Relaxed structures: amorphous Ga56In22Si12W10 oxide

A learned potential made each cell by melting and quenching, and DFT then relaxed it at 0 K.

A cell of the glass, with its volume free (Ga20In8O62Si4W4), relaxed in r2SCAN+rVV10:
98
Lattice="10.6947 0 0 0 10.6947 0 0 0 10.6947" pbc="T T T"
O 9.143 3.645 0.048
O 9.501 0.688 0.232
O 3.794 1.305 0.255
O 4.922 9.046 0.594
In 2.963 10.141 0.605
Ga 6.392 5.277 0.831
In 9.389 5.7 0.942
O 10.126 9.214 0.967
Ga 5.211 2.074 1.08
In 10.602 2.427 1.082
O 2.037 8.303 1.153
Ga 3.697 5.21 1.344
O 5.002 3.891 1.499
O 5.093 6.457 1.503
O 7.343 10.268 1.83
W 9.068 10.61 1.934
O 7.692 5.157 2.135
O 1.146 0.927 2.247
Ga 4.827 8.145 2.203
O 10.485 4.181 2.324
Ga 0.527 8.398 2.329
O 2.309 5.172 2.539
O 10.45 6.709 2.531
O 9.234 1.555 2.598
O 3.691 10.317 2.674
O 5.79 1.655 2.768
O 9.833 9.516 3.329
O 3.602 7.488 3.412
W 2.321 0.543 3.533
W 0.782 5.229 3.479
O 5.912 8.866 3.525
Ga 6.179 0.028 3.563
O 3.259 2.056 3.663
O 1.646 9.199 3.711
In 7.614 4.871 4.088
Ga 4.982 2.622 4.328
O 1.215 6.762 4.522
O 7.786 10.675 4.616
O 8.164 7.563 4.667
O 1.184 4.046 4.769
O 6.745 3.235 4.874
O 9.458 5.109 4.945
W 2.681 7.997 4.879
Ga 8.931 9.279 4.922
O 5.935 6.112 4.98
Ga 6.362 7.917 5.047
O 1.547 0.634 5.183
O 5.412 0.937 5.183
O 4.209 4.09 5.175
O 3.798 9.327 5.424
In 7.537 1.648 5.886
Si 4.675 5.455 5.854
O 3.495 6.597 5.877
Ga 9.094 6.575 6.048
O 9.54 1.839 6.13
O 1.592 8.732 6.443
O 6.38 8.997 6.548
O 9.336 8.709 6.647
In 0.714 4.39 6.72
Ga 1.706 10.538 6.833
O 0.019 6.389 6.893
In 4.929 10.55 6.919
O 5.144 5.39 7.425
Si 10.301 1.564 7.509
O 7.857 6.68 7.462
Ga 0.238 8.08 7.475
O 1.013 2.392 7.561
O 3.14 0.428 7.729
O 6.518 1.366 7.747
O 0.078 0.022 7.813
Ga 7.551 8.478 7.936
O 2.14 4.995 8.123
O 7.567 3.919 8.424
O 10.175 4.405 8.502
O 4.144 3.037 8.599
O 9.255 1.948 8.717
Ga 3.892 4.904 8.798
Ga 6.829 5.81 8.756
Ga 5.969 2.933 8.89
O 5.396 10.059 9.016
Si 8.992 3.508 9.138
O 6.062 7.628 9.072
O 8.271 9.753 9.088
In 2.541 1.817 9.239
O 0.53 8.413 9.219
Ga 7.009 0.366 9.348
O 3.377 8.272 9.374
Ga 1.064 4.703 9.631
Si 4.929 8.617 9.68
O 5.609 4.761 9.81
Ga 10.498 10.035 9.89
O 1.424 0.241 10.172
Ga 1.872 7.391 10.232
O 6.522 1.858 10.376
O 3.013 5.666 10.374
O 7.745 6.082 10.418
O 1.405 3.132 10.507
O 0.454 6.133 10.563

A cell of the glass, with its volume free (Ga20In8O61Si5W3), relaxed in r2SCAN+rVV10:
97
Lattice="10.7765 0 0 0 10.7765 0 0 0 10.7765" pbc="T T T"
Ga 1.544 2.218 0.128
O 1.971 5.738 0.166
Ga 8.144 9.09 0.343
In 0.008 4.96 0.639
O 4.534 10.198 0.692
O 4.688 4.669 0.918
O 2.083 8.595 0.87
In 4.812 2.474 0.955
W 5.875 6.151 1.262
O 6.878 7.813 1.263
O 7.225 10.386 1.332
Ga 2.76 10.353 1.392
In 10.408 0.052 1.522
O 6.736 2.319 1.498
O 0.441 2.237 1.621
O 4.431 7.203 1.655
O 9.559 8.843 1.783
O 3.244 1.436 1.865
O 0.337 6.58 1.919
Si 7.3 0.991 2.188
O 9.403 4.395 2.154
In 5.585 9.269 2.294
O 8.882 1.205 2.596
In 2.405 7.478 2.636
O 6.63 5.437 2.706
Si 10.2 7.665 2.683
O 1.322 10.724 2.687
O 2.457 3.75 2.913
O 3.573 9.379 3.036
Ga 1.773 1.849 3.075
Ga 9.769 2.821 3.064
O 6.276 0.529 3.389
O 8.909 6.962 3.414
Ga 8.298 5.182 3.532
O 0.569 8.187 3.732
O 3.31 6.153 4.016
O 0.374 2.509 4.209
O 4.975 3.451 4.231
O 6.035 8.384 4.234
W 3.39 4.36 4.289
O 8.534 3.571 4.416
Ga 3.089 10.388 4.494
O 2.739 1.373 4.714
Ga 7.849 7.926 4.741
O 9.056 9.277 4.849
In 5.716 1.602 5.046
O 7.594 6.15 5.294
Ga 0.251 9.141 5.342
O 2.163 9.221 5.523
O 4.773 10.442 5.486
O 2.461 3.933 5.716
Si 5.472 8.98 5.699
O 10.686 0.195 5.755
O 7.699 1.36 5.923
In 1.104 1.956 6.103
Ga 8.863 10.696 6.08
Ga 8.558 3.003 6.181
O 6.928 9.024 6.404
O 5.342 5.541 6.583
Si 6.946 5.618 6.698
O 10.708 7.846 6.696
O 4.497 8.162 6.698
O 5.038 2.411 6.833
O 10.102 2.706 7.174
O 7.653 4.249 7.162
O 2.369 6.875 7.174
Ga 2.756 8.759 7.215
O 0.266 5.289 7.451
Si 0.762 6.779 7.577
Ga 4.044 6.139 7.686
O 7.383 6.745 7.849
O 8.889 9.924 7.762
O 2.321 1.888 7.909
O 1.3 9.947 7.865
Ga 7.551 8.703 8.142
O 3.585 4.336 8.344
W 4.207 2.553 8.374
Ga 10.393 3.967 8.502
Ga 2.357 0.227 8.877
O 4.204 0.611 8.868
In 10.441 9.3 8.984
O 0.798 7.45 9.118
O 3.292 9.015 9.088
O 5.528 2.702 9.547
Ga 8.149 6.204 9.468
O 3.994 6.548 9.522
O 6.556 9.284 9.548
O 9.425 5.005 9.745
O 8.748 7.949 9.689
Ga 4.871 9.834 9.722
O 0.534 3.412 9.978
Ga 2.426 7.511 10.179
Ga 3.405 4.84 10.272
O 3.18 2.916 10.394
O 6.73 5.733 10.489
O 9.526 10.375 10.503
O 1.661 0.388 10.587

A cell of the glass, with its volume free (Ga20In8O62Si4W4), relaxed in r2SCAN+rVV10:
98
Lattice="10.8459 0 0 0 10.8459 0 0 0 10.8459" pbc="T T T"
Si 7.39 9.318 0.106
O 4.668 3.873 0.233
O 1.004 7.608 0.247
W 0.028 1.293 0.32
O 8.535 8.239 0.346
O 3.367 1.51 0.433
Ga 5.212 1.899 0.355
In 0.444 5.145 0.593
Ga 10.319 8.683 0.628
O 3.356 9.037 0.638
O 7.916 10.808 0.642
O 6.692 5.627 0.719
Ga 2.776 7.167 0.81
O 6.061 8.813 0.928
O 10.734 10.533 1.083
O 6.729 2.885 1.199
Si 5.948 4.304 1.199
O 0.907 2.39 1.39
Ga 5.995 7.063 1.601
O 5.47 0.619 1.704
O 2.024 5.697 1.794
O 4.224 6.775 1.944
Ga 4.551 9.845 1.896
O 9.911 4.815 2.094
In 7.461 1.196 2.322
O 10.277 7.899 2.339
In 2.689 1.614 2.515
O 9.214 2.172 2.666
O 5.257 4.447 2.692
Ga 3.487 5.276 2.936
O 3.125 10.507 2.992
Si 9.441 3.671 3.211
O 6.936 7.028 3.158
O 2.757 3.555 3.317
In 8.984 6.509 3.325
O 5 8.861 3.524
O 8.114 4.495 3.749
Ga 0.5 8.243 3.767
O 7.236 10.401 3.753
O 2.321 8.144 3.988
O 1.406 1.617 4.223
O 6.509 2.091 4.219
Ga 6.745 8.526 4.267
O 10.715 9.922 4.338
O 10.454 3.744 4.481
In 6.168 4.206 4.527
Ga 1.374 3.42 4.573
O 10.736 6.75 4.718
O 3.852 5.573 4.771
O 8.508 8.094 4.771
W 3.514 9.299 4.755
O 4.777 0.101 4.953
W 6.476 0.584 5.247
Ga 0.857 0.316 5.298
Ga 9.092 9.739 5.314
O 8.517 0.648 5.629
O 2.369 10.262 5.777
O 6.907 5.436 6.034
O 6.741 9.492 5.979
O 4.766 3.546 6.08
Si 3.57 4.706 6.112
O 4.241 8.42 6.122
O 2.029 4.076 6.206
Ga 10.319 7.213 6.433
O 7.599 2.953 6.665
O 10.011 9.026 6.815
O 0.097 0.861 6.889
Ga 9.241 1.867 6.916
O 6.118 0.834 7.072
W 7.991 4.752 7.293
O 9.037 6.229 7.361
O 9.742 3.65 7.461
O 3.78 5.507 7.51
O 0.911 6.623 7.47
In 5.721 9.68 7.792
In 5.649 2.767 7.874
In 0.604 4.637 8.123
Ga 10.35 10.315 8.12
Ga 3.51 7.114 8.255
O 8.942 0.694 8.375
O 2.23 8.432 8.643
O 3.718 2.936 8.706
O 6.91 4.583 8.679
O 3.882 0.05 8.857
O 4.835 8.243 8.919
Ga 0.634 7.503 9.203
O 7.073 9.839 9.426
Ga 2.874 1.47 9.475
O 10.525 9.135 9.497
O 6.244 1.773 9.644
O 1.044 0.996 9.662
O 10.551 5.855 9.663
Ga 3.454 9.347 9.697
Ga 7.824 0.857 9.8
Ga 3.361 4.416 9.848
O 1.558 3.901 9.891
O 3.228 6.251 9.991
O 9.347 2.005 10.611

A cell of the glass, with its volume free (Ga22In8O65Si4W4), relaxed in r2SCAN+rVV10:
103
Lattice="10.874 0 0 0 10.874 0 0 0 10.874" pbc="T T T"
Ga 9.885 5.027 0.005
O 9.067 3.149 0.067
O 8.563 6.197 0.086
O 2 7.035 0.233
O 2.714 3.948 0.297
O 5.928 2.83 0.866
Ga 0.244 10.267 0.887
O 5.151 5.397 0.975
O 9.379 9.273 0.999
O 5.951 10.862 1.018
Ga 1.928 5.46 1.073
Ga 8.418 7.64 1.142
O 6.621 8.218 1.118
Ga 2.868 8.358 1.082
O 0.174 4.763 1.407
In 4.44 1.359 1.54
Si 5.573 4.111 1.849
O 1.53 9.383 1.96
O 0.103 0.816 2.121
In 10.855 2.908 2.322
Ga 6.988 0.011 2.508
O 8.46 1.055 2.605
O 4.004 8.274 2.551
O 4.33 3.397 2.665
O 6.912 4.372 2.715
O 2.559 5.723 2.793
Ga 5.841 8.081 2.771
O 8.426 7.081 2.888
O 3.373 0.495 3.135
O 5.934 1.329 3.483
Ga 9.904 0.162 3.611
O 1.6 3.033 3.644
O 6.811 9.442 3.627
Ga 2.024 10.12 3.585
Ga 3.011 4.191 3.711
O 10.015 9.164 3.664
O 9.558 3.309 3.907
O 5.57 6.782 4.044
In 7.62 2.459 4.134
In 3.368 7.115 4.248
Ga 6.708 5.391 4.309
W 9.394 7.6 4.381
O 0.779 0.275 4.563
Ga 4.489 0.936 4.565
O 10.856 6.709 4.686
O 2.673 9.005 4.906
O 8.348 5.801 5.044
O 8.741 0.506 5.087
Ga 1.494 1.88 5.091
O 6.201 3.799 5.115
O 3.465 5.181 5.184
Ga 9.408 4.331 5.444
O 3.303 1.968 5.578
In 7.188 9.938 5.682
O 5.147 10.578 5.714
O 8.575 8.34 5.829
O 8.323 2.974 6.338
O 0.391 2.479 6.381
O 3.757 7.247 6.567
In 3.763 9.409 6.72
In 9.51 1.252 6.893
O 10.233 4.861 6.924
O 6.121 8.644 7.099
In 6.505 3.744 7.179
O 4.315 3.874 7.225
W 3.474 5.536 7.184
O 6.219 5.944 7.238
O 1.776 5.149 7.312
O 0.494 7.706 7.444
O 7.642 0.136 7.482
Ga 3.682 2.095 7.463
O 0.044 10.536 7.496
O 5.602 1.843 7.721
O 3.106 0.401 7.843
Ga 0.529 3.682 7.874
Ga 10.336 6.309 8.013
W 6.876 7.38 8.115
O 8.608 6.937 8.191
O 2.593 8.943 8.412
Si 6.453 0.667 8.486
W 0.733 9.217 8.451
O 10.075 2.406 8.618
O 2.152 2.839 8.695
O 3.832 5.719 8.96
O 5.325 10.543 9.123
O 6.531 4.232 9.337
O 0.011 5.083 9.338
O 10.238 8.655 9.506
O 7.386 9.069 9.549
O 5.864 7.176 9.609
Ga 3.233 10.556 9.584
O 7.366 1.337 9.653
Ga 5.282 5.46 10.052
Ga 8.897 9.79 10.125
O 1.318 10.185 10.148
Si 10.065 2.034 10.169
Si 2.22 2.692 10.323
Ga 7.215 2.934 10.446
O 9.791 0.487 10.465
O 3.214 1.406 10.669
Ga 5.832 9.387 10.665
O 0.662 2.373 10.822
O 3.945 9.372 10.853

A cell of the glass, with its volume free (Ga20In8O61Si5W3), relaxed in r2SCAN+rVV10:
97
Lattice="10.7529 0 0 0 10.7529 0 0 0 10.7529" pbc="T T T"
Ga 9.516 6.615 0.22
W 1.35 8.376 0.321
O 2.024 9.954 0.508
O 5.518 5.885 0.624
O 10.349 0.646 0.791
O 8.363 5.374 0.974
In 4.275 0.142 1.065
Si 8.813 0.242 1.166
O 10.498 7.739 1.345
In 4.408 7.5 1.396
O 8.073 1.621 1.746
O 3.136 1.773 1.786
In 9.396 3.753 1.813
Ga 6.938 6.165 1.854
O 2.37 7.74 1.896
O 6.412 7.933 1.915
O 0.739 3.261 2.028
O 6.027 0.06 2.388
O 5.822 2.7 2.506
O 8.909 10.075 2.526
Si 6.768 1.456 2.796
O 3.231 10.139 2.763
W 1.814 2.158 2.885
O 10.306 5.518 3.016
O 4.249 5.285 3.175
Ga 10.225 7.347 3.283
O 7.048 5.186 3.394
In 7.015 9.194 3.421
O 0.637 8.896 3.496
O 0.727 0.888 3.573
Ga 5.503 4.083 3.615
O 8.353 7.542 3.648
O 4.308 7.999 3.71
W 2.606 8.817 3.773
Ga 10.239 10.339 3.837
O 9.296 3.108 3.898
O 7.294 1.309 4.339
O 2.552 3.003 4.257
Ga 10.153 4.608 4.576
Ga 3.989 6.251 4.695
O 2.266 7.026 4.654
Ga 7.525 6.337 4.841
Ga 7.884 2.971 5.194
O 10.366 7.249 5.246
O 6.107 3.578 5.325
O 2.58 9.719 5.31
O 9.171 10.039 5.267
O 6.456 9.442 5.44
O 8.582 4.905 5.638
O 5.741 6.516 5.621
O 0.793 4.718 5.728
Ga 2.272 3.62 6.06
O 3.57 4.935 6.074
Ga 1.088 6.541 6.069
Ga 9.574 8.551 6.348
In 7.5 0.193 6.394
O 8.008 7.366 6.536
Ga 5.974 8.097 6.652
O 8.255 2.085 6.822
O 2.009 2.139 6.97
O 0.482 9.442 7.02
In 5.364 4.467 7.086
Ga 2.432 9.208 7.114
O 4.301 8.667 7.224
O 2.096 7.349 7.346
Ga 8.683 5.7 7.359
O 10.375 6.398 7.762
O 8.734 9.678 7.887
O 4.876 2.647 8.048
O 7.154 5.056 8.129
O 6.047 0.209 8.187
O 9.772 4.093 8.202
O 1.722 4.795 8.417
Ga 10.474 10.163 8.493
O 2.934 10.367 8.51
Ga 8.782 2.59 8.627
O 4.589 5.787 8.568
Ga 2.867 6.25 8.59
O 6.293 8.326 8.608
In 2.903 1.732 8.716
Si 0.174 5.149 8.738
Ga 4.695 9.579 8.839
O 10.154 1.171 8.955
Si 5.809 1.66 8.979
Ga 7.816 9.063 9.405
O 7.195 2.298 9.46
In 6.334 6.334 9.553
O 0.075 8.906 9.812
O 8.245 7.334 9.896
O 4.676 1.287 10.115
O 2.502 7.4 10.059
O 1.575 2 10.25
O 0.104 5.64 10.268
Si 0.028 1.765 10.409
O 9.731 2.984 10.618
O 4.697 9.173 10.701
O 8.023 10.288 10.725

A cell of the glass, with its volume free (Ga20In8O62Si4W4), relaxed in r2SCAN+rVV10:
98
Lattice="10.7859 0 0 0 10.7859 0 0 0 10.7859" pbc="T T T"
O 4.593 8.467 0.026
O 4.997 0.453 0.138
O 2.382 7.33 0.051
O 7.324 1.499 0.201
O 10.396 8.527 0.175
In 8.345 8.88 0.359
In 0.733 10.282 0.542
O 2.172 1.364 0.705
O 6.134 3.729 0.747
Ga 8.995 2.139 0.848
O 8.849 5.159 0.786
Si 6.326 0.52 1.076
In 2.206 5.534 1.079
O 9.88 0.499 1.361
O 10.592 3.171 1.377
Si 7.733 6.249 1.49
O 7.082 9.98 1.49
W 3.644 8.496 1.555
O 2.303 9.626 1.697
O 3.79 4.514 1.797
Si 5.375 4.495 1.919
O 6.155 5.972 1.985
O 0.441 5.689 2.134
O 8.299 7.667 2.143
O 5.962 1.232 2.54
O 8.434 2.895 2.497
W 9.974 4.442 2.492
O 3.243 7.004 2.619
O 4.762 9.13 2.779
O 8.41 5.447 3.014
Ga 10.092 0.256 3.222
O 1.097 0.807 3.527
O 5.781 3.956 3.457
Ga 6.994 2.519 3.608
O 10.271 9.296 3.609
Ga 8.752 8.368 3.778
O 10.556 3.998 4.132
In 5.509 10.598 4.062
O 9.124 1.227 4.427
Ga 3.848 7.025 4.402
O 7.424 9.578 4.418
In 6.968 5.52 4.523
O 3.553 0.199 4.855
O 2.671 2.755 4.861
O 5.607 7.007 4.901
W 1.93 1.118 5.065
O 6.512 1.418 5.15
O 2.722 5.77 5.241
O 8.409 7.159 5.221
O 7.687 3.802 5.386
O 2.87 8.249 5.448
Ga 8.052 0.362 5.652
In 9.663 2.997 5.661
Ga 3.145 4.139 5.917
Ga 6.775 8.38 5.903
O 5.429 9.641 5.974
O 0.551 1.619 6.122
Ga 1.756 7.054 6.336
Ga 3.662 9.634 6.445
O 4.817 3.995 6.621
O 0.123 6.206 6.572
O 1.985 10.529 6.591
O 8.362 9.729 6.73
In 6.535 2.773 6.945
O 8.468 1.786 7.055
Ga 9.092 6.879 7.083
O 7.196 7.423 7.404
O 10.37 3.641 7.536
O 2.462 4.332 7.683
Ga 0.746 5.001 7.955
O 9.952 8.271 8.132
O 2.019 7.369 8.152
Si 9.065 9.68 8.195
Ga 1.37 0.146 8.281
O 10.163 0.123 8.342
O 4.15 9.331 8.296
Ga 9.811 2.049 8.419
Ga 4.322 4.46 8.425
O 8.592 5.555 8.351
O 5.902 1.453 8.508
O 6.292 4.09 8.737
O 3.078 1.031 8.776
O 4.566 6.24 8.922
In 6.677 6.233 8.992
Ga 4.72 0.149 9.107
O 0.854 1.861 9.116
Ga 3.53 7.784 9.275
O 7.976 9.757 9.346
O 0.215 5.851 9.533
Ga 0.597 7.801 9.51
O 1.532 9.593 9.533
O 4.097 3.145 9.797
Ga 9.421 4.858 9.832
O 9.161 2.978 9.905
Ga 6.065 2.679 10.022
W 2.377 2.375 10.082
O 1.753 4.005 10.494
O 7.395 6.979 10.767
